Relaxed point defects in InBO3 (R3)

Each is one defect in a periodic cell, named by the atoms that it adds and removes. Nearby atoms may have rearranged, and its site needn't be the most stable one. Unless it was free, the lattice is the bulk crystal's, which may come from another functional.

One O vacancy (B60In60O179), relaxed in r2SCAN:
299
Lattice="9.6274 0 0 -4.8137 8.3375 0 19.2547 -11.1167 39.5564" pbc="T T T"
In 4.726 0.01 0.028
In 9.54 0.028 0.024
In 2.326 4.175 0.012
In 7.146 4.178 0.038
O 1.304 5.628 1.2
O 1.669 0.194 1.266
O 6.485 0.207 1.256
B 2.326 1.406 1.29
O 3.703 1.427 1.339
B 7.133 1.424 1.289
O 1.616 2.583 1.328
O 6.413 2.59 1.319
O -0.719 4.359 1.287
O 4.065 4.37 1.304
B -0.07 5.577 1.254
B 4.733 5.573 1.289
O 6.11 5.595 1.327
O -0.791 6.748 1.335
O 4.031 6.757 1.308
O 8.513 1.435 1.36
In 2.297 6.998 2.636
In -0.094 2.826 2.729
In 4.66 2.831 2.737
In -2.565 6.995 2.698
O 1.148 5.735 3.905
O 1.543 0.313 4.005
O 6.399 0.286 4.01
O -0.865 4.475 4.028
B -0.207 5.691 4
B 2.267 1.494 4.099
B 7.091 1.474 4.08
O 1.575 2.691 4.115
O 6.382 2.666 4.054
O 3.908 4.448 4.084
B 4.625 5.619 4.1
O 6.003 5.629 4.136
O 3.95 6.836 4.082
O -0.952 6.855 4.116
O 3.64 1.472 4.151
O 8.46 1.505 4.186
In 4.801 -0.056 5.412
In 9.602 -0.048 5.435
In 7.153 4.124 5.422
In 2.188 4.284 5.542
B 0.163 5.176 6.604
O 11.468 -0.076 6.718
O -0.308 6.43 6.736
O 8.981 -1.755 6.842
O 6.596 0.008 6.771
B 7.28 1.214 6.827
O 6.592 2.398 6.787
O 9.003 4.08 6.777
O 4.185 4.196 6.836
B 2.485 1.149 6.858
O 3.873 1.13 6.936
O 1.789 2.313 6.928
B 4.86 5.388 6.863
O 6.254 5.388 6.906
O 8.657 1.16 6.958
In 12.156 -1.5 8.172
In 4.887 2.694 8.183
In 9.721 2.651 8.233
In 7.376 -1.34 8.253
O 1.48 5.519 9.338
B 0.094 5.548 9.447
O 4.23 -1.584 9.498
O 11.449 0.188 9.53
O 9.04 4.361 9.528
O 9.022 -1.584 9.633
O 6.626 0.212 9.579
B 2.488 1.389 9.601
O 3.868 1.436 9.64
B 7.303 1.412 9.612
O 6.601 2.593 9.573
O 4.244 4.363 9.592
B 4.914 5.561 9.616
O 6.292 5.6 9.635
O 8.679 1.422 9.673
O 1.769 2.566 9.653
In 4.885 0.002 10.894
In 9.745 0 10.927
In 2.51 4.166 10.881
In 7.321 4.168 10.897
O 8.332 -2.798 12.239
O 13.158 -2.778 12.217
B 14.532 -2.781 12.213
O 5.603 -1.595 12.164
O 12.812 0.199 12.238
O 5.927 1.372 12.24
O 10.407 4.366 12.184
B 9.71 -2.787 12.279
O 10.381 -1.584 12.269
O 8.008 0.209 12.253
B 7.303 1.389 12.277
O 10.746 1.371 12.267
B 12.122 1.391 12.284
O 3.164 2.59 12.265
O 7.972 2.594 12.256
O 5.601 4.372 12.25
In 7.298 -1.387 13.523
In 12.113 -1.395 13.536
In 4.895 2.779 13.534
In 9.706 2.788 13.527
B 7.29 -4.164 14.827
O 8.664 -4.163 14.834
B 12.105 -4.167 14.835
O 13.48 -4.161 14.823
O 6.595 -2.976 14.813
O 11.417 -2.977 14.839
O 9.007 -1.185 14.84
O 13.836 -1.194 14.816
B 4.887 0.003 14.828
O 6.261 0.005 14.824
B 9.698 0.004 14.838
O 11.074 -0.002 14.84
O 4.195 1.19 14.835
O 9.014 1.197 14.839
O 6.605 2.98 14.841
O 11.416 2.983 14.834
In 9.689 -2.775 16.142
In 14.505 -2.777 16.136
In 7.286 1.39 16.14
In 12.095 1.393 16.14
O 10.369 -4.366 17.438
O 15.185 -4.366 17.433
O 7.957 -2.58 17.433
O 12.776 -2.58 17.432
B 7.274 -1.388 17.436
O 10.715 -1.387 17.443
B 12.089 -1.389 17.437
O 15.526 -1.383 17.433
O 7.963 -0.199 17.439
O 12.779 -0.2 17.432
O 5.556 1.59 17.435
O 10.369 1.591 17.44
B 4.869 2.78 17.438
O 8.308 2.785 17.438
B 9.682 2.781 17.438
O 13.121 2.782 17.439
In 12.08 -4.164 18.743
In 16.895 -4.166 18.744
In 9.674 0.004 18.745
In 14.487 0.005 18.742
O 8.981 -3.964 20.042
O 13.795 -3.964 20.041
B 9.666 -2.773 20.042
O 11.041 -2.772 20.04
B 14.48 -2.772 20.04
O 15.854 -2.771 20.037
O 8.976 -1.584 20.042
O 13.79 -1.583 20.04
O 6.573 0.204 20.041
O 11.388 0.205 20.042
B 7.259 1.396 20.042
O 8.633 1.397 20.04
B 12.073 1.397 20.042
O 13.448 1.397 20.039
O 6.57 2.586 20.042
O 11.383 2.586 20.043
In 14.471 -5.553 21.348
In 19.285 -5.553 21.348
In 12.065 -1.384 21.348
In 16.878 -1.384 21.348
O 12.742 -5.355 22.644
O 17.556 -5.355 22.644
O 10.682 -4.161 22.647
B 12.056 -4.165 22.646
O 15.495 -4.161 22.646
B 16.87 -4.164 22.646
O 12.745 -2.975 22.644
O 17.559 -2.974 22.644
O 10.336 -1.187 22.644
O 15.149 -1.187 22.643
O 8.275 0.007 22.647
B 9.649 0.004 22.646
O 13.088 0.008 22.647
B 14.463 0.004 22.646
O 10.338 1.194 22.644
O 15.152 1.194 22.644
In 9.641 -2.772 23.952
In 14.455 -2.772 23.952
In 7.235 1.397 23.952
In 12.048 1.397 23.952
O 15.822 -5.548 25.247
O 20.636 -5.548 25.247
O 11.355 -2.572 25.25
O 16.169 -2.572 25.25
O 13.415 -1.379 25.247
O 18.229 -1.379 25.247
O 13.762 -6.741 25.25
O 18.576 -6.741 25.25
B 14.447 -5.549 25.25
B 19.261 -5.549 25.25
O 13.758 -4.36 25.25
O 18.571 -4.36 25.25
B 12.04 -1.38 25.25
B 16.854 -1.38 25.25
O 11.351 -0.191 25.25
O 16.164 -0.191 25.25
In 12.032 -4.16 26.556
In 16.846 -4.16 26.556
In 9.625 0.008 26.556
In 14.439 0.008 26.556
O 15.463 -6.938 27.855
B 16.838 -6.941 27.854
O 20.277 -6.937 27.855
B 21.652 -6.941 27.854
O 12.713 -5.751 27.852
O 17.527 -5.751 27.853
O 15.117 -3.963 27.852
O 19.931 -3.963 27.852
O 13.056 -2.769 27.855
B 14.431 -2.772 27.854
O 17.87 -2.769 27.855
B 19.245 -2.772 27.854
O 10.306 -1.582 27.852
O 15.12 -1.582 27.852
O 12.71 0.206 27.852
O 17.524 0.206 27.852
In 14.423 -5.549 29.161
In 19.237 -5.549 29.16
In 12.016 -1.38 29.16
In 16.83 -1.38 29.16
O 15.791 -8.325 30.456
B 19.229 -8.325 30.458
O 20.604 -8.325 30.455
B 24.043 -8.325 30.459
O 18.54 -7.136 30.458
O 23.354 -7.136 30.459
O 16.138 -5.349 30.459
O 20.952 -5.349 30.457
O 13.384 -4.156 30.455
B 16.823 -4.157 30.459
O 18.197 -4.156 30.456
B 21.637 -4.157 30.458
O 16.133 -2.968 30.459
O 20.947 -2.968 30.458
O 13.73 -1.18 30.458
O 18.545 -1.18 30.458
In 16.815 -6.937 31.765
In 21.628 -6.937 31.764
In 14.408 -2.768 31.764
In 19.222 -2.768 31.764
O 17.496 -8.527 33.063
O 22.31 -8.527 33.06
O 15.088 -6.739 33.062
O 19.899 -6.741 33.059
B 14.401 -5.549 33.062
O 17.839 -5.546 33.064
B 19.214 -5.549 33.062
O 22.654 -5.546 33.062
O 15.089 -4.359 33.06
O 19.903 -4.36 33.058
O 12.679 -2.571 33.06
O 17.493 -2.571 33.061
B 11.993 -1.38 33.063
O 15.433 -1.377 33.064
B 16.807 -1.38 33.063
O 20.246 -1.375 33.062
In 19.207 -8.325 34.37
In 24.02 -8.325 34.369
In 16.798 -4.157 34.368
In 21.614 -4.158 34.367
O 18.51 -9.912 35.67
O 23.324 -9.912 35.667
O 20.924 -8.128 35.663
O 25.732 -8.124 35.67
B 16.792 -6.933 35.67
O 18.166 -6.934 35.667
B 21.607 -6.934 35.665
O 22.982 -6.933 35.667
O 16.104 -5.743 35.671
O 20.914 -5.747 35.659
O 18.514 -3.956 35.662
O 23.328 -3.957 35.665
B 14.384 -2.764 35.668
O 15.759 -2.764 35.666
B 19.2 -2.764 35.663
O 20.574 -2.761 35.656
In 21.6 -9.715 36.971
In 26.408 -9.715 36.973
In 19.19 -5.541 36.97
In 24.006 -5.544 36.975
O 19.874 -7.141 38.248
O 20.215 -4.135 38.244
O 19.872 -9.516 38.273
O 24.683 -9.518 38.273
O 17.807 -8.33 38.284
B 19.182 -8.326 38.269
O 22.624 -8.328 38.28
B 24.001 -8.326 38.28
O 24.688 -7.135 38.279
O 17.465 -5.35 38.283
O 22.272 -5.348 38.257
O 15.402 -4.154 38.28
B 16.776 -4.159 38.28
B 21.59 -4.154 38.261
O 17.469 -2.97 38.266
O 22.287 -2.967 38.264
